Relaxed surfaces of YZrMn2C2 (P-4m2)

Miller indices refer to the conventional cell with roughly a = 3.7 Å, c = 6.1 Å. A slab's termination, or an adsorbate's site, needn't be the most stable one. Unless it was free, the lattice is the bulk crystal's, which may come from another functional.

A (001) slab (8 C, 8 Mn, 4 Y and 4 Zr atoms), relaxed in r2SCAN+rVV10 with the first 10 atoms held:
24
Lattice="5.3171 0 0 0 5.3171 0 0 0 26.4731" pbc="T T F"
C 1.329 1.329 10.582
C 3.988 3.988 10.582
Y 0 0 12.352
Y 2.659 2.659 12.352
Mn 2.659 0 14.148
C 3.988 1.329 14.122
Mn 0 2.659 14.148
C 1.329 3.988 14.122
Zr 0 0 15.587
Zr 2.659 2.659 15.587
Mn 2.659 0 7.522
Mn 0 2.659 7.522
C 3.988 1.329 7.943
C 1.329 3.988 7.943
Zr 0 0 9.091
Zr 2.659 2.659 9.091
Mn 2.659 0 10.608
Mn 0 2.659 10.608
Mn 2.659 0 17.093
C 1.329 1.329 17.135
Mn 0 2.659 17.093
C 3.988 3.988 17.135
Y 0 0 18.735
Y 2.659 2.659 18.735

A (001) slab (16 C, 16 Mn, 8 Y and 8 Zr atoms), relaxed in r2SCAN+rVV10:
48
Lattice="5.3171 0 0 0 10.6343 0 0 0 28.2432" pbc="T T F"
Y 5.209 0.022 7.722
Y 2.765 7.955 7.722
C 1.027 1.27 9.349
C 1.631 6.706 9.348
Mn 0.156 8.022 9.351
C 3.987 9.305 9.36
Mn 2.501 10.587 9.351
Mn 5.021 2.69 9.484
Mn 2.956 5.287 9.484
C 3.988 3.988 10.661
Zr 5.212 0.005 10.919
Zr 2.336 2.468 10.874
Zr 0.324 5.508 10.874
Zr 2.763 7.97 10.919
Mn 5.015 2.946 12.126
Mn 2.962 5.028 12.124
C 3.904 1.413 12.342
C 1.33 3.988 12.346
C 4.071 6.562 12.342
Mn 5.298 8.016 12.316
C 1.329 9.305 12.328
Mn 2.678 10.593 12.315
Y 5.26 0.028 14.107
Y 2.601 2.628 14.136
Y 0.057 5.345 14.136
Y 2.716 7.945 14.107
C 1.246 1.244 15.901
Mn 0.019 2.699 15.927
C 3.988 3.988 15.915
Mn 2.639 5.275 15.928
C 1.413 6.73 15.901
C 3.987 9.305 15.897
Mn 0.302 8.263 16.117
Mn 2.355 10.345 16.119
Zr 2.554 2.653 17.324
Zr 0.105 5.323 17.324
Zr 4.994 0.191 17.369
Zr 2.981 7.785 17.37
C 1.329 9.305 17.582
Mn 0.296 8.008 18.759
Mn 2.361 10.604 18.76
C 3.686 1.389 18.895
Mn 5.161 2.705 18.892
C 1.33 3.988 18.883
Mn 2.816 5.27 18.892
C 4.291 6.587 18.895
Y 2.552 2.638 20.521
Y 0.108 5.339 20.521

A (102) slab (20 C, 20 Mn, 10 Y and 10 Zr atoms, net moment 2.7 μB), relaxed in r2SCAN+rVV10 with the first 18 atoms held:
60
Lattice="7.5196 0 0 0 9.9209 0 0 0 27.5628" pbc="T T F"
C 1.88 5.376 12.555
C 5.64 5.376 12.555
Mn 1.88 8.696 13.53
Mn 5.64 8.696 13.53
C 0 8.713 13.551
C 3.76 8.713 13.551
Y 0 1.372 13.666
Y 3.76 1.372 13.666
Zr 0 6.332 13.666
Zr 3.76 6.332 13.666
Mn 1.88 3.969 13.802
Mn 5.64 3.969 13.802
C 1.88 2.526 15.008
C 5.64 2.526 15.008
Mn 1.88 5.846 15.983
Mn 5.64 5.846 15.983
C 0 5.864 16.003
C 3.76 5.864 16.003
C 1.88 1.841 8.705
Mn 5.64 9.528 8.665
Mn 1.88 3.911 8.787
Y 0.047 6.784 8.844
Y 3.712 6.784 8.844
Mn 1.88 9.723 8.824
Zr 3.995 2.032 8.89
Zr 7.285 2.032 8.89
C 3.768 4.299 8.858
C 7.511 4.299 8.858
Mn 5.64 4.467 9.082
C 1.88 8.118 9.895
C 5.64 8.122 9.925
Mn 1.88 1.574 10.8
C 0.008 1.555 11.12
C 3.752 1.555 11.12
Mn 5.64 1.517 11.183
Mn 5.64 6.701 11.228
Zr 0.002 9.114 11.165
Zr 3.758 9.114 11.165
Mn 1.88 6.818 11.327
Y 0.02 4.129 11.352
Y 3.74 4.129 11.352
Zr 0.004 3.524 16.02
Zr 3.756 3.524 16.02
Y 0.064 8.435 16.233
Y 3.695 8.435 16.233
Mn 5.64 1.139 16.275
Mn 1.88 1.199 16.331
C 1.88 7.003 17.578
C 5.64 9.643 17.591
C 1.88 9.881 17.787
Mn 1.88 3.185 18.226
Mn 5.64 3.242 18.172
Zr 3.843 0.983 18.436
Zr 7.436 0.983 18.436
C 3.767 3.227 18.362
C 7.513 3.227 18.362
Y 0.032 5.682 18.468
Y 3.728 5.682 18.468
Mn 1.88 8.347 18.845
Mn 5.64 8.239 18.915

A (101) slab (16 C, 16 Mn, 8 Y and 8 Zr atoms), relaxed in r2SCAN+rVV10 with the first 20 atoms held:
48
Lattice="7.5196 0 0 3.7598 7.4845 0 0 0 27.4012" pbc="T T F"
Y 3.76 3.707 11.624
Y 7.52 3.707 11.624
Mn 1.88 1.209 12.347
Mn 5.64 1.209 12.347
C 3.76 1.232 12.36
C 7.52 1.232 12.36
C 5.64 5.238 12.513
C 9.399 5.238 12.513
Zr 3.76 6.505 13.249
Zr 7.52 6.505 13.249
Mn 5.64 4.316 14.152
Mn 9.399 4.316 14.152
Y 3.76 1.818 14.875
Y 7.52 1.818 14.875
C 3.76 6.828 15.611
Mn 5.64 6.805 15.598
C 7.52 6.828 15.611
Mn 9.399 6.805 15.598
C 1.88 3.349 15.764
C 5.64 3.349 15.764
Mn 2.399 0.916 7.763
Mn 5.121 0.916 7.763
Y 3.76 5.472 8.347
Y 7.52 5.408 8.444
C 3.76 2.368 8.517
C 5.59 7.008 9.016
C 9.45 7.008 9.016
Mn 1.96 3.032 9.233
Mn 5.561 3.032 9.233
C 7.52 3.065 9.218
Zr 7.52 0.867 9.979
Zr 3.76 0.64 10.205
Mn 5.537 6.06 10.771
Mn 9.503 6.06 10.771
Zr 3.76 4.615 16.446
Zr 7.52 4.615 16.446
Mn 1.879 2.423 17.411
Mn 5.641 2.423 17.411
Y 3.76 7.459 18.195
Y 7.52 7.46 18.195
Mn 5.64 4.993 18.612
Mn 9.399 4.993 18.612
C 3.76 5.037 18.757
C 7.519 5.037 18.757
C 1.881 1.63 19.206
C 5.64 1.63 19.206
Zr 3.76 2.892 19.502
Zr 7.52 2.891 19.503

A (103) slab (24 C, 24 Mn, 12 Y and 12 Zr atoms, net moment 0.2 μB), relaxed in r2SCAN+rVV10 with the first 28 atoms held:
72
Lattice="7.5196 0 0 3.7598 13.004 0 0 0 26.5265" pbc="T T F"
C 3.76 0.709 11.128
C 7.52 0.709 11.128
C 5.64 7.363 11.392
C 9.399 7.363 11.392
Y 3.76 3.221 11.728
Y 7.52 3.221 11.728
Mn 1.88 5.745 12.351
Mn 5.64 5.745 12.351
Zr 3.76 8.092 12.664
Zr 7.52 8.092 12.664
Mn 5.64 10.439 12.976
Mn 9.399 10.439 12.976
C 3.76 10.452 12.999
C 7.52 10.452 12.999
C 1.88 4.101 13.263
C 5.64 4.101 13.263
Y 3.76 12.964 13.599
Y 7.52 12.964 13.599
Mn 1.88 2.484 14.222
Mn 5.64 2.484 14.222
Zr 3.76 4.831 14.535
Zr 7.52 4.831 14.535
Mn 5.64 7.178 14.847
Mn 9.399 7.178 14.847
C 3.76 7.191 14.87
C 7.52 7.191 14.87
C 1.88 0.84 15.134
C 5.64 0.84 15.134
Y 3.708 9.846 8.055
Y 7.572 9.846 8.055
Mn 9.399 12.274 8.432
Mn 5.64 12.431 8.568
C 1.88 1.443 8.821
Zr 3.998 1.594 8.998
Zr 7.281 1.594 8.998
Mn 1.88 3.466 9.248
C 3.768 3.843 9.342
C 7.511 3.843 9.342
C 5.64 10.632 9.292
Mn 5.64 3.991 9.546
C 9.399 10.659 9.471
Y 3.719 6.314 9.895
Y 7.56 6.314 9.895
Mn 5.64 8.967 10.336
Mn 9.399 8.979 10.41
Mn 1.88 0.799 10.818
Zr 3.802 11.379 10.796
Zr 7.477 11.379 10.796
Mn 5.64 0.63 11.183
Y 3.844 9.646 15.587
Y 7.436 9.646 15.587
Mn 9.399 12.154 15.977
Mn 5.64 12.23 16.102
Zr 3.765 1.701 16.401
Zr 7.515 1.701 16.401
C 5.64 7.969 16.645
Mn 5.64 3.932 16.72
Mn 1.88 3.975 16.658
C 3.759 4.051 16.692
C 7.52 4.051 16.692
C 9.399 10.645 17.193
Y 3.802 6.488 17.265
Y 7.477 6.488 17.265
C 5.64 10.785 17.4
Mn 5.64 9.047 18.168
Mn 9.399 8.969 18.215
Zr 3.697 11.587 18.255
Zr 7.582 11.587 18.255
C 3.766 0.689 18.397
C 7.513 0.689 18.397
Mn 1.88 1.236 18.667
Mn 5.64 1.267 18.688

A (113) slab (28 C, 28 Mn, 14 Y and 14 Zr atoms), relaxed in r2SCAN+rVV10:
84
Lattice="5.3171 0 0 0 20.542 0 0 0 27.6272" pbc="T T F"
Zr 2.948 4.22 7.988
C 1.697 5.879 8.488
Mn 2.341 1.158 8.615
Mn 4.879 11.096 8.582
C 1.374 2.934 8.656
Y 0.233 7.888 8.917
Y 2.568 18.5 8.856
Mn 0.398 4.605 9.115
Mn 2.967 15.106 9.201
C 1.139 10.209 9.313
C 3.719 20.524 9.292
Zr 5.059 1.854 9.759
Zr 2.429 12.12 9.794
C 4.052 3.961 9.909
C 1.478 14.157 9.974
Mn 2.713 9.331 10.065
Mn 5.173 19.532 10.139
Mn 2.456 2.997 10.51
Mn 5.164 13.271 10.517
Y 0.145 16.287 10.501
Y 2.762 6.077 10.607
C 4.023 8.248 10.923
C 1.28 18.533 10.94
Zr 0.036 10.192 11.33
Zr 2.572 20.52 11.352
C 1.299 1.966 11.596
C 4.004 12.174 11.551
Mn 2.723 17.541 11.751
Mn 0 7.286 11.923
Y 0.005 4.093 12.14
Y 2.686 14.319 12.2
Mn 0.029 0.862 12.465
Mn 2.733 11.106 12.46
C 1.324 6.241 12.739
C 4.017 16.494 12.65
Zr 2.661 8.2 12.954
Zr 0.041 18.417 12.988
C 1.36 10.14 13.307
C 3.992 20.393 13.268
Mn 2.654 5.226 13.595
Mn 0.005 15.491 13.565
Y 2.686 2.038 13.821
Y 0.028 12.261 13.822
Mn 5.312 9.073 14.048
Mn 2.663 19.35 14.078
C 4.019 4.159 14.336
C 1.334 14.448 14.375
Zr 0.003 6.099 14.689
Zr 2.699 16.424 14.655
C 3.983 8.058 14.904
C 1.359 18.347 14.993
Mn 0.074 3.193 15.183
Mn 2.688 13.437 15.178
Y 0.028 20.522 15.443
Y 2.663 10.207 15.504
Mn 2.659 7.014 15.72
Mn 0.065 17.3 15.892
C 3.958 12.333 16.047
C 1.346 2.125 16.092
Zr 2.695 4.107 16.314
Zr 5.231 14.321 16.291
C 1.365 6.052 16.72
C 3.939 16.308 16.703
Y 0.104 8.222 17.036
Mn 2.506 1.028 17.126
Mn 5.115 11.302 17.133
Y 2.804 18.554 17.142
Mn 2.515 15.31 17.505
Mn 0.055 4.968 17.579
C 4.137 0.142 17.669
C 1.394 10.338 17.735
Zr 5.088 2.179 17.85
Zr 2.401 12.445 17.884
C 3.797 4.09 18.331
C 1.061 14.318 18.351
Mn 0.308 19.735 18.442
Mn 3.057 9.694 18.528
Y 2.892 6.411 18.726
Y 5.227 16.341 18.787
C 4.033 11.365 18.987
Mn 5 13.141 19.028
Mn 2.221 3.203 19.061
C 4.356 8.42 19.155
Zr 0.29 10.08 19.655
